Relaxed point defects in AlGa3In8As12 (P1)

Each is one defect in a periodic cell, named by the atoms that it adds and removes. Nearby atoms may have rearranged, and its site needn't be the most stable one. Unless it was free, the lattice is the bulk crystal's, which may come from another functional.

Ga in place of one As atom (Al3As35Ga10In24, charge -1, atomic moments summing to 0.6 μB), relaxed in r2SCAN:
72
Lattice="9.7107 -0.0009 -6.8564 -0.0016 12.6563 -0.0005 2.4545 -0.0009 13.7502" pbc="T T T"
As 8.572 3.035 -6.043
As 8.498 11.72 -5.952
Ga 8.527 11.707 -3.468
In 8.486 3.112 -3.41
Ga 4.857 5.316 -3.419
In 8.514 7.415 -3.409
In 4.859 9.446 -3.424
As 7.183 5.274 -2.623
As 7.356 9.656 -2.634
As 7.285 0.954 -2.467
As 3.68 7.266 -2.485
Al 0.007 1.008 0.005
Al 7.308 1.009 0.02
In 3.637 3.188 0.022
In 10.915 3.201 0.033
In 0.015 5.266 0.004
In 7.292 5.257 0.011
Ga 3.663 7.327 -0.005
Ga 10.924 7.339 0.026
In 0.02 9.55 0.015
In 7.317 9.549 -0.006
In 3.645 11.563 0.034
As 2.322 1.043 0.848
As 9.627 1.052 0.839
As 6.138 3.023 0.823
As 5.994 7.397 0.803
As 2.512 9.318 0.82
As 9.812 9.393 0.812
As 2.487 5.375 0.967
As 9.756 5.382 0.99
As 6.123 11.712 0.962
In 6.104 7.386 3.439
In 9.73 9.441 3.433
Ga 6.067 11.613 3.446
In 2.39 1.058 3.514
In 9.735 1.064 3.455
In 6.071 3.098 3.45
Ga 2.44 5.318 3.458
Ga 9.723 5.311 3.474
In 2.391 9.478 3.464
As 4.773 5.254 4.242
As 4.93 9.585 4.239
Ga 1.069 11.531 4.217
As 8.397 11.583 4.225
As 1.271 3.313 4.261
As 8.569 3.286 4.274
As 4.906 0.92 4.418
As 1.273 7.251 4.398
As 8.566 7.268 4.417
In 1.323 11.63 6.784
In 8.502 11.581 6.848
Al 4.891 1.006 6.905
In 8.531 3.209 6.9
In 4.873 5.263 6.877
Ga 8.534 7.338 6.905
In 4.873 9.546 6.865
As 7.211 1.068 7.693
As 3.717 3.031 7.679
As 3.553 7.396 7.673
As 10.862 7.394 7.702
As 7.364 9.356 7.697
As 7.346 5.38 7.844
As 3.739 11.714 7.881
In 7.288 1.08 10.329
In 3.651 3.117 10.303
In 3.66 7.398 10.304
Ga 3.687 11.631 10.346
As 6.134 3.305 11.141
As 2.344 5.261 11.118
As 2.509 9.62 11.133
As 6.004 11.588 11.152
As 2.499 0.941 11.274

In in place of one As atom (Al3As35Ga9In25, charge -2), loosely relaxed in r2SCAN:
72
Lattice="9.7107 -0.0009 -6.8564 -0.0016 12.6563 -0.0005 2.4545 -0.0009 13.7502" pbc="T T T"
As 8.568 3.03 -6.038
As 8.483 11.725 -5.936
In 8.511 3.084 -3.401
Ga 4.868 5.313 -3.438
In 8.517 7.419 -3.399
Ga 8.407 11.644 -3.427
As 7.196 5.258 -2.636
As 7.26 9.605 -2.622
As 7.245 0.959 -2.457
As 3.652 7.231 -2.495
Al 0.018 1.007 0.017
Al 7.299 1.021 0.028
In 3.647 3.227 -0.032
In 10.913 3.178 -0.005
In 0.013 5.266 0.014
In 7.303 5.259 0.002
Ga 3.658 7.322 -0.018
Ga 10.917 7.332 0.033
In 7.305 9.544 0.005
In 0.021 9.563 0.03
In 3.644 11.587 0.031
As 2.357 1.108 0.773
As 6.135 3.042 0.819
As 5.986 7.388 0.804
As 2.529 9.319 0.794
As 9.616 1.053 0.856
As 9.778 9.345 0.88
As 2.482 5.388 0.972
As 9.769 5.362 0.984
As 6.122 11.719 0.969
In 2.486 1.071 3.435
In 6.113 3.132 3.448
In 6.123 7.38 3.442
In 2.467 9.431 3.437
In 9.73 1.079 3.46
Ga 2.416 5.319 3.475
Ga 9.745 5.31 3.474
In 9.721 9.418 3.478
Ga 6.088 11.645 3.454
As 1.303 3.302 4.23
As 4.767 5.266 4.24
As 4.982 9.59 4.235
In 1.078 11.588 4.195
As 8.412 11.585 4.224
As 8.595 3.308 4.286
As 4.974 0.978 4.408
As 8.573 7.246 4.439
As 1.277 7.259 4.405
In 8.506 11.583 6.843
Al 4.893 1.009 6.889
In 8.527 3.204 6.907
In 4.867 5.265 6.872
Ga 8.531 7.336 6.917
In 4.869 9.561 6.86
In 1.272 11.569 6.877
As 7.207 1.064 7.699
As 3.711 3.029 7.671
As 3.551 7.404 7.669
As 10.863 7.4 7.709
As 7.357 9.358 7.698
As 7.345 5.381 7.838
As 3.734 11.724 7.889
In 7.27 1.084 10.334
In 3.639 3.114 10.297
In 3.647 7.395 10.301
In 7.253 9.411 10.327
Ga 3.692 11.638 10.348
As 6.128 3.324 11.097
As 2.348 5.261 11.124
As 2.512 9.623 11.143
As 6 11.583 11.151
As 2.492 0.941 11.281

In in place of one As atom (Al3As35Ga9In25, charge -1, atomic moments summing to 0.6 μB), loosely relaxed in r2SCAN:
72
Lattice="9.7107 -0.0009 -6.8564 -0.0016 12.6563 -0.0005 2.4545 -0.0009 13.7502" pbc="T T T"
Al 9.708 1.01 -6.849
As 8.57 3.038 -6.043
Ga 8.391 11.723 -3.512
In 8.479 3.11 -3.414
Ga 4.859 5.313 -3.429
In 8.516 7.418 -3.411
As 7.183 5.275 -2.628
As 7.325 9.646 -2.636
As 7.237 0.979 -2.464
As 3.673 7.25 -2.496
Al 7.301 1.01 0.024
In 3.641 3.195 0.006
In 10.913 3.199 0.036
In 0.018 5.267 0.006
In 7.295 5.256 0.007
Ga 3.67 7.315 -0.023
Ga 10.925 7.335 0.035
In 0.016 9.548 0.022
In 7.318 9.549 -0.006
In 3.649 11.56 0.036
As 2.325 1.052 0.822
As 6.137 3.027 0.822
As 5.997 7.395 0.799
As 2.521 9.302 0.791
As 9.807 9.381 0.833
As 9.614 1.065 0.86
As 2.489 5.375 0.966
As 9.757 5.379 0.993
As 6.122 11.71 0.961
In 6.091 3.11 3.448
In 6.128 7.37 3.435
In 2.473 9.384 3.425
In 9.728 9.431 3.448
Ga 6.075 11.61 3.438
In 9.732 1.073 3.47
In 2.477 1.167 3.47
Ga 2.441 5.318 3.457
Ga 9.733 5.31 3.478
As 4.774 5.254 4.241
As 4.975 9.568 4.244
In 1.058 11.539 4.202
As 8.397 11.583 4.211
As 1.261 3.332 4.266
As 8.577 3.296 4.282
As 4.945 0.931 4.423
As 1.271 7.235 4.406
As 8.576 7.258 4.427
In 8.476 11.578 6.826
Al 4.895 1.012 6.91
In 8.529 3.21 6.903
In 4.871 5.263 6.875
Ga 8.533 7.334 6.909
In 4.877 9.539 6.868
In 1.342 11.633 6.908
As 7.211 1.07 7.695
As 3.714 3.031 7.677
As 3.553 7.395 7.675
As 10.861 7.393 7.704
As 7.364 9.351 7.699
As 7.344 5.378 7.841
As 10.919 11.72 7.767
As 3.776 11.713 7.912
In 7.253 1.089 10.329
In 3.642 3.119 10.301
In 3.656 7.397 10.306
In 7.293 9.432 10.327
Ga 3.693 11.629 10.368
As 6.12 3.317 11.131
As 2.345 5.262 11.12
As 2.508 9.618 11.14
As 6.005 11.584 11.161
As 2.5 0.942 11.278

As in place of one Ga atom (Al6As73Ga17In48, charge +2), relaxed in r2SCAN:
144
Lattice="-4.8717 -12.6554 -6.8808 -4.8748 12.6572 -6.8819 17.0027 -0.0018 -6.8439" pbc="T T T"
In 9.663 -3.209 -17.167
Ga 6.04 -1.01 -17.16
In 2.41 1.059 -17.182
In 6.035 3.12 -17.166
Ga 9.712 5.345 -17.085
As 4.893 -3.031 -16.361
As 1.085 -1.07 -16.375
As 8.373 -1.06 -16.365
As 8.543 3.303 -16.381
As 8.514 -5.384 -16.204
As 4.875 0.945 -16.209
In 12.073 -7.377 -13.767
In -2.463 -3.111 -13.756
In 12.07 -3.144 -13.757
In -6.096 -1.06 -13.757
Al 12.131 -11.64 -13.713
In 8.485 -9.447 -13.728
In 4.842 -7.399 -13.743
Ga 1.192 -5.32 -13.73
Ga 8.462 -5.322 -13.721
In 4.838 -3.113 -13.737
In 1.201 -1.069 -13.743
In 8.487 -1.069 -13.731
Al -2.446 0.999 -13.741
Al 4.837 1.017 -13.725
Al 12.128 1.005 -13.711
In 1.191 3.21 -13.746
In 8.486 3.22 -13.733
In 4.833 5.264 -13.736
In 12.124 5.258 -13.697
Ga 8.475 7.342 -13.685
In 12.122 9.542 -13.696
As -7.423 1.08 -12.951
As 10.994 -9.616 -12.912
As 3.523 -5.262 -12.948
As 10.794 -5.267 -12.909
As 0.027 -3.303 -12.934
As 7.331 -3.293 -12.923
As -0.124 1.065 -12.95
As 7.171 1.073 -12.938
As -3.6 3.015 -12.924
As 3.684 3.037 -12.929
As 10.978 3.023 -12.915
As 3.51 7.394 -12.939
As 10.811 7.395 -12.917
As 7.323 9.366 -12.917
As 7.308 -7.282 -12.771
As 10.972 -0.957 -12.761
As -3.629 -0.944 -12.791
As 3.668 -0.943 -12.78
As 0.004 5.386 -12.777
As 7.302 5.379 -12.768
As 10.956 11.721 -12.764
In 3.644 -9.564 -10.313
Ga 0.016 -7.399 -10.281
Ga 7.273 -7.343 -10.286
In -3.738 -5.257 -10.327
In 3.654 -5.265 -10.325
In 10.903 -5.262 -10.275
In 7.272 -3.212 -10.299
In 0.017 -3.146 -10.317
Ga -3.673 -1.002 -10.314
Ga 3.639 -0.999 -10.302
Ga 10.915 -1.022 -10.276
In -7.305 1.067 -10.321
In 0.005 1.082 -10.326
In 7.282 1.074 -10.301
In -3.656 3.099 -10.299
In 3.629 3.117 -10.305
In 10.909 3.111 -10.285
Ga -0.019 5.309 -10.29
Ga 7.27 5.312 -10.28
Ga 14.54 5.313 -10.278
In 3.632 7.392 -10.309
In 10.913 7.395 -10.283
In 7.27 9.443 -10.289
In -0.015 9.452 -10.302
Ga 3.629 11.637 -10.293
In 14.577 -3.236 -10.205
In -3.68 7.397 -10.246
As -1.179 -9.386 -9.516
As 6.13 -9.368 -9.489
As -4.992 -7.412 -9.539
As 2.337 -7.4 -9.517
As 9.6 -7.399 -9.487
As -4.832 -3.021 -9.52
As 2.498 -3.038 -9.509
As 9.763 -3.034 -9.475
As 5.965 -1.066 -9.503
As 13.254 -1.073 -9.5
As -1.339 -1.049 -9.526
As -1.168 3.289 -9.494
As 6.117 3.294 -9.479
As 13.408 3.287 -9.475
As -4.965 5.247 -9.497
As 2.313 5.26 -9.508
As 9.601 5.258 -9.492
As 2.477 9.618 -9.496
As -1.196 -5.372 -9.375
As -1.184 7.274 -9.354
As 2.461 -11.719 -9.339
As 6.104 -5.385 -9.336
As 13.372 -5.385 -9.299
As -4.842 0.939 -9.348
As 2.458 0.942 -9.342
As 9.749 0.936 -9.329
As 6.096 7.269 -9.335
In -1.185 -9.49 -6.909
In 2.436 -7.461 -6.904
As -1.224 -5.315 -6.859
Ga 6.056 -5.321 -6.854
In 2.427 -3.054 -6.901
In 6.069 -1.072 -6.872
In 13.363 -1.076 -6.851
In -1.175 -1.031 -6.914
Al 2.428 1.024 -6.864
In -1.231 3.2 -6.869
In 6.066 3.211 -6.851
In 2.418 5.254 -6.878
Ga -1.242 7.338 -6.856
In 9.703 -3.121 -6.849
Al 9.709 1.006 -6.844
As 1.121 -5.265 -6.063
As -2.386 -3.287 -6.05
As -2.55 1.045 -6.07
As 4.749 1.063 -6.07
As 12.042 1.059 -6.056
As 1.265 3.031 -6.068
As 8.561 3.031 -6.053
As 1.107 7.392 -6.079
As -2.381 9.37 -6.066
As 4.897 -3.305 -6.046
As -2.411 -7.291 -5.914
As 1.254 -0.928 -5.897
As 8.535 -0.95 -5.894
As -2.404 5.372 -5.917
As 4.877 5.392 -5.885
In 1.198 3.099 -3.451
Ga 1.217 -1.003 -3.414
In 4.88 1.047 -3.447
In -2.431 1.069 -3.439
As 0.067 -3.022 -2.607
As 3.543 -1.065 -2.626
As 0.033 0.94 -2.47

As in place of one Al atom (Al5As73Ga18In48, charge +2), relaxed in r2SCAN:
144
Lattice="-4.8717 -12.6554 -6.8808 -4.8748 12.6572 -6.8819 17.0027 -0.0018 -6.8439" pbc="T T T"
In 2.386 1.067 -17.166
In 9.704 -3.229 -17.148
Ga 6.071 -0.983 -17.095
In 9.678 1.069 -17.1
In 6.058 3.092 -17.096
Ga 9.699 5.327 -17.143
As 4.899 -3.023 -16.387
As 1.082 -1.068 -16.374
As 8.395 -1.081 -16.346
As 8.55 3.306 -16.338
As 8.513 -5.387 -16.202
As 4.854 0.941 -16.188
In 8.428 -9.472 -13.765
In -2.456 -3.117 -13.752
In -6.081 -1.137 -13.793
As 12.135 -11.644 -13.711
In 4.837 -7.393 -13.74
Ga 1.19 -5.314 -13.733
Ga 8.479 -5.324 -13.718
In 4.838 -3.106 -13.741
In 12.125 -3.129 -13.719
In 1.193 -1.066 -13.74
In 8.484 -1.072 -13.701
Al -2.461 1.011 -13.742
Al 4.833 1.013 -13.696
Al 12.12 1.011 -13.705
In 1.189 3.208 -13.736
In 8.481 3.214 -13.7
In 4.837 5.256 -13.741
Ga 8.478 7.341 -13.72
As -7.397 1.062 -12.955
As 10.974 -9.616 -12.902
As 3.527 -5.253 -12.943
As 10.807 -5.283 -12.919
As 0.038 -3.291 -12.933
As 7.329 -3.303 -12.92
As -0.135 1.066 -12.946
As 7.165 1.066 -12.927
As -3.622 3.024 -12.937
As 3.683 3.035 -12.926
As 10.98 3.039 -12.918
As 3.521 7.389 -12.944
As 10.805 7.406 -12.92
As 7.341 9.369 -12.919
As 7.322 -7.287 -12.769
As 10.959 -0.953 -12.767
As -3.638 -0.937 -12.782
As 3.661 -0.945 -12.774
As 0.012 5.375 -12.783
As 7.305 5.388 -12.77
As 10.946 11.69 -12.767
In 3.626 -9.541 -10.307
Ga -0.004 -7.32 -10.305
Ga 7.27 -7.348 -10.281
In 3.634 -5.253 -10.306
In 10.921 -5.26 -10.287
In -3.643 -5.244 -10.33
In -0.014 -3.208 -10.309
In 7.265 -3.215 -10.291
Ga -3.664 -1.019 -10.298
Ga 3.625 -1.016 -10.289
Ga 10.896 -1.016 -10.287
In -0.007 1.066 -10.317
In 7.271 1.067 -10.293
In 14.494 1.07 -10.295
In -3.663 3.121 -10.311
In 3.624 3.112 -10.299
In 10.887 3.117 -10.296
Ga -0.015 5.31 -10.297
Ga 7.266 5.319 -10.283
Ga 14.555 5.326 -10.282
In -3.643 7.375 -10.332
In 3.632 7.386 -10.307
In 10.92 7.393 -10.288
In -0.001 9.421 -10.319
In 7.264 9.448 -10.29
Ga 3.625 11.64 -10.297
As -1.145 -9.363 -9.519
As 6.118 -9.363 -9.483
As -4.986 -7.376 -9.532
As 2.321 -7.393 -9.509
As 9.608 -7.403 -9.507
As -4.813 -3.036 -9.498
As 2.474 -3.032 -9.485
As 9.762 -3.039 -9.481
As -1.331 -1.065 -9.514
As 5.957 -1.069 -9.498
As 13.239 -1.085 -9.508
As -1.169 3.289 -9.504
As 6.119 3.295 -9.489
As 13.395 3.306 -9.491
As -4.978 5.262 -9.514
As 2.313 5.255 -9.502
As 9.598 5.266 -9.491
As 2.483 9.617 -9.495
As -4.831 0.944 -9.356
As 2.462 -11.716 -9.34
As -1.187 -5.38 -9.349
As 6.102 -5.389 -9.34
As 13.388 -5.386 -9.322
As 2.454 0.939 -9.335
As 9.741 0.94 -9.328
As -1.187 7.267 -9.349
As 6.1 7.275 -9.338
In -1.217 -9.38 -6.909
In -4.823 -7.357 -6.922
In 2.421 -7.398 -6.879
Ga -1.217 -5.304 -6.868
Ga 6.059 -5.325 -6.853
In 2.42 -3.115 -6.859
In 9.706 -3.119 -6.855
In -1.221 -1.074 -6.884
In 6.072 -1.073 -6.867
In 13.302 -1.051 -6.892
Al 2.422 1.01 -6.851
In -1.232 3.215 -6.881
In 6.067 3.216 -6.863
In -4.875 5.27 -6.883
In 2.426 5.261 -6.871
Ga -1.22 7.319 -6.867
In -4.832 9.493 -6.916
Al 9.69 1.011 -6.847
As 1.107 -5.263 -6.074
As -2.382 -3.293 -6.073
As 4.914 -3.297 -6.058
As -2.538 1.064 -6.085
As 4.75 1.066 -6.074
As 1.257 3.025 -6.059
As 8.56 3.036 -6.05
As 1.104 7.393 -6.074
As 12.019 1.062 -6.038
As -2.373 9.34 -6.049
As -2.394 -7.258 -5.904
As 1.236 -0.933 -5.888
As 8.538 -0.949 -5.897
As -2.407 5.378 -5.918
As 4.892 5.382 -5.906
In -2.445 -3.228 -3.455
In 4.886 1.064 -3.452
Ga 1.244 -1.075 -3.406
In 1.245 3.184 -3.442
As 0.049 -3.058 -2.639
As 3.567 -1.071 -2.643
As 0.034 0.955 -2.501

As in place of one In atom (Al6As73Ga18In47, charge +2), relaxed in r2SCAN:
144
Lattice="-4.8717 -12.6554 -6.8808 -4.8748 12.6572 -6.8819 17.0027 -0.0018 -6.8439" pbc="T T T"
In 9.682 -3.207 -17.152
In 2.415 1.058 -17.195
In 6.041 3.121 -17.167
Ga 6.05 -1.011 -17.129
As 4.892 -3.032 -16.351
As 1.078 -1.055 -16.375
As 8.39 -1.042 -16.366
As 8.531 3.361 -16.35
As 8.52 -5.394 -16.208
As 4.877 0.95 -16.203
Al 12.136 -11.629 -13.698
In 8.484 -9.442 -13.72
In 4.83 -7.397 -13.732
Ga 1.185 -5.316 -13.723
Ga 8.46 -5.323 -13.725
In -2.457 -3.113 -13.743
In 4.825 -3.114 -13.724
In 12.067 -3.114 -13.697
In -6.096 -1.056 -13.749
In 1.195 -1.061 -13.739
In 8.459 -1.063 -13.736
Al -2.458 1.01 -13.733
Al 4.833 1.023 -13.717
Al 12.118 1.027 -13.717
In 1.191 3.201 -13.738
In 8.481 3.223 -13.724
In 4.833 5.271 -13.734
Ga 8.507 7.397 -13.686
In 12.086 9.538 -13.667
As -7.419 1.077 -12.951
As 10.977 -9.62 -12.909
As 3.517 -5.262 -12.936
As 10.801 -5.279 -12.943
As 0.037 -3.288 -12.93
As 7.326 -3.295 -12.925
As -0.135 1.062 -12.931
As 7.165 1.08 -12.933
As -3.602 3.035 -12.941
As 3.687 3.044 -12.927
As 10.97 3.036 -12.912
As 3.512 7.394 -12.932
As 10.821 7.379 -12.902
As 7.308 9.37 -12.898
As 7.303 -7.279 -12.769
As -3.63 -0.945 -12.781
As 3.665 -0.936 -12.776
As 10.94 -0.929 -12.779
As 0.021 5.379 -12.785
As 7.316 5.41 -12.804
As 10.972 11.729 -12.74
In 3.62 -9.549 -10.305
Ga -0.023 -7.33 -10.27
Ga 7.278 -7.338 -10.282
In -3.661 -5.264 -10.318
In 3.632 -5.264 -10.306
In 10.891 -5.227 -10.329
In -0.014 -3.211 -10.305
In 7.244 -3.213 -10.301
Ga 10.901 -1.075 -10.32
Ga -3.675 -1.011 -10.298
Ga 3.629 -1.005 -10.295
In -7.307 1.111 -10.321
In -0.013 1.06 -10.297
In 7.301 1.063 -10.301
In -3.653 3.098 -10.321
In 3.625 3.121 -10.301
In 10.909 3.116 -10.288
Ga -7.254 5.331 -10.349
Ga -0.028 5.32 -10.299
Ga 7.272 5.333 -10.292
Ga 14.563 5.298 -10.266
In -3.675 7.354 -10.342
In 3.621 7.401 -10.299
In 10.916 7.394 -10.26
In -0.024 9.448 -10.31
In 7.263 9.451 -10.261
Ga 3.616 11.644 -10.29
As -1.172 -9.365 -9.499
As 6.129 -9.373 -9.494
As -4.98 -7.394 -9.519
As 2.315 -7.395 -9.504
As 9.628 -7.38 -9.486
As -4.804 -3.039 -9.483
As 2.48 -3.031 -9.499
As 9.742 -3.042 -9.465
As 13.313 -1.168 -9.507
As -1.349 -1.084 -9.48
As 5.963 -1.057 -9.499
As -1.17 3.293 -9.498
As 6.134 3.297 -9.493
As 13.403 3.265 -9.468
As -4.965 5.245 -9.5
As 2.306 5.268 -9.5
As 9.6 5.257 -9.487
As 2.465 9.626 -9.486
As 13.443 -5.282 -9.378
As 2.436 -11.721 -9.337
As -1.206 -5.356 -9.307
As 6.098 -5.387 -9.334
As -4.844 0.947 -9.349
As 2.456 0.946 -9.34
As 9.799 0.911 -9.329
As -1.213 7.288 -9.344
As 6.089 7.275 -9.332
In -1.211 -9.458 -6.881
In -4.875 -7.405 -6.895
In 2.438 -7.409 -6.879
In 2.437 -3.11 -6.88
In 6.071 -1.062 -6.867
Al 2.425 1.031 -6.862
In -1.216 3.234 -6.878
In 6.066 3.223 -6.855
In -4.862 5.252 -6.868
In 2.423 5.272 -6.869
Ga -1.236 7.343 -6.857
Ga -1.2 -5.346 -6.808
Ga 6.059 -5.318 -6.85
In 9.687 -3.116 -6.836
In 13.394 -1.108 -6.803
In -1.207 -1.013 -6.848
Al 9.716 1.002 -6.845
As 1.128 -5.256 -6.074
As 4.917 -3.289 -6.051
As 12.056 1.044 -6.086
As -2.559 1.092 -6.083
As 4.748 1.07 -6.069
As 1.269 3.04 -6.062
As 8.564 3.023 -6.051
As 1.095 7.4 -6.067
As -2.393 9.372 -6.078
As -2.404 -7.287 -5.929
As -2.398 -3.27 -5.942
As 1.256 -0.94 -5.919
As 8.536 -0.938 -5.892
As -2.401 5.387 -5.906
As 4.883 5.39 -5.883
Ga 1.16 -0.969 -3.456
In -2.393 1.077 -3.471
As -2.429 -3.199 -3.44
In 4.837 1.054 -3.44
In 1.215 3.133 -3.443
As -0.061 -3.045 -2.641
As 3.487 -1.094 -2.622
As 0.036 0.964 -2.457

Ga in place of one As atom (Al6As71Ga19In48, charge -2), relaxed in r2SCAN:
144
Lattice="-4.8717 -12.6554 -6.8808 -4.8748 12.6572 -6.8819 17.0027 -0.0018 -6.8439" pbc="T T T"
Ga 6.053 -1.014 -17.175
In 2.402 1.075 -17.195
In 6.043 3.109 -17.182
Ga 9.681 5.3 -17.139
As 4.888 -3.032 -16.365
As 1.09 -1.067 -16.381
As 8.371 -1.068 -16.366
As 8.539 3.265 -16.354
As 8.519 -5.354 -16.201
As 4.868 0.938 -16.211
In 8.471 -9.469 -13.755
In -6.099 -1.068 -13.761
In 1.197 -1.068 -13.751
Al 12.128 -11.659 -13.723
In 4.85 -7.393 -13.748
In 12.124 -7.392 -13.723
Ga 1.187 -5.325 -13.729
Ga 8.488 -5.309 -13.71
In -2.455 -3.115 -13.749
In 4.843 -3.117 -13.743
In 8.518 -1.068 -13.744
Al -2.455 1.014 -13.737
Al 4.841 1.013 -13.729
Al 12.142 0.998 -13.703
In 1.192 3.216 -13.737
In 8.49 3.2 -13.722
In 4.844 5.264 -13.748
In 12.124 5.263 -13.722
Ga 8.47 7.34 -13.729
As -7.419 1.065 -12.959
As 10.976 -9.629 -12.927
As 3.52 -5.261 -12.943
As 10.822 -5.251 -12.916
As 0.04 -3.294 -12.934
As 7.33 -3.285 -12.917
As -0.126 1.066 -12.945
As 7.163 1.055 -12.932
As -3.605 3.033 -12.943
As 3.687 3.032 -12.932
As 10.985 3.026 -12.91
As 3.523 7.399 -12.946
As 10.812 7.403 -12.934
As 7.346 9.366 -12.904
As 7.319 -7.28 -12.775
As -3.625 -0.943 -12.791
As 3.664 -0.944 -12.779
As 0.016 5.386 -12.784
As 7.31 5.372 -12.77
As 10.939 11.719 -12.753
As 10.945 -0.938 -12.749
In 3.634 -9.541 -10.305
Ga -0.014 -7.349 -10.302
Ga 7.278 -7.343 -10.287
In -3.664 -5.257 -10.311
In 3.623 -5.266 -10.309
In 10.943 -5.24 -10.272
In -7.304 -3.194 -10.321
In -0.026 -3.21 -10.304
In 7.257 -3.232 -10.287
In 14.51 -3.127 -10.257
Ga -3.662 -1.017 -10.302
Ga 3.622 -1.014 -10.292
In -7.301 1.052 -10.326
In -0.02 1.066 -10.31
In 7.27 1.081 -10.297
In -3.668 3.113 -10.311
In 3.615 3.12 -10.306
In 10.939 3.089 -10.27
Ga -0.016 5.323 -10.3
Ga 7.276 5.313 -10.284
Ga 14.551 5.338 -10.267
In -3.656 7.399 -10.313
In 3.638 7.394 -10.315
In 10.923 7.4 -10.302
In -0.018 9.446 -10.31
In 7.264 9.43 -10.304
Ga 3.631 11.641 -10.3
Ga 10.964 -1.011 -10.234
In 14.52 0.981 -10.249
As -1.159 -9.363 -9.501
As 6.123 -9.36 -9.475
As -4.981 -7.39 -9.517
As 2.312 -7.4 -9.505
As 9.613 -7.394 -9.499
As -4.812 -3.032 -9.49
As 2.47 -3.038 -9.491
As 9.729 -3.033 -9.493
As -1.331 -1.066 -9.499
As 5.952 -1.067 -9.503
Ga 13.222 -1.071 -9.522
As -1.165 3.304 -9.517
As 6.101 3.302 -9.491
As 13.445 3.307 -9.498
As -4.978 5.258 -9.516
As 2.311 5.266 -9.505
As 9.612 5.256 -9.5
As 2.479 9.619 -9.496
As -1.184 -5.397 -9.367
As -4.835 0.939 -9.352
As -1.182 7.272 -9.351
As 2.461 -11.715 -9.341
As 6.081 -5.399 -9.338
As 13.419 -5.399 -9.331
As 2.45 0.943 -9.339
As 9.708 0.943 -9.328
As 6.097 7.264 -9.326
In 13.379 -1.073 -6.984
In -1.231 -9.447 -6.871
In 2.421 -7.393 -6.87
Ga -1.232 -5.324 -6.881
Ga 6.065 -5.318 -6.852
In 2.407 -3.111 -6.86
In 9.744 -3.122 -6.871
In -1.254 -1.067 -6.851
In 6.082 -1.069 -6.869
Al 2.412 1.011 -6.85
In -1.233 3.212 -6.888
In 6.067 3.208 -6.866
In 2.416 5.262 -6.869
Ga -1.233 7.344 -6.863
In -4.891 9.569 -6.903
In -4.851 -3.091 -6.849
Al 9.722 1.023 -6.847
As 1.101 -5.266 -6.071
As -2.352 -3.327 -6.061
As 4.911 -3.291 -6.057
As -2.533 1.099 -6.078
As 4.746 1.063 -6.068
As 1.265 3.037 -6.061
As 1.101 7.399 -6.068
As -2.39 9.365 -6.07
As 12.042 1.052 -6.04
As 8.557 3.039 -6.047
As -2.403 -7.281 -5.911
As 1.238 -0.941 -5.903
As 8.55 -0.947 -5.902
As -2.401 5.387 -5.918
As 4.888 5.373 -5.905
Ga 1.197 -1.017 -3.407
In 4.863 1.064 -3.433
In 1.21 3.11 -3.425
As 0.058 -3.057 -2.646
As 3.544 -1.068 -2.633
As 0.046 0.96 -2.482
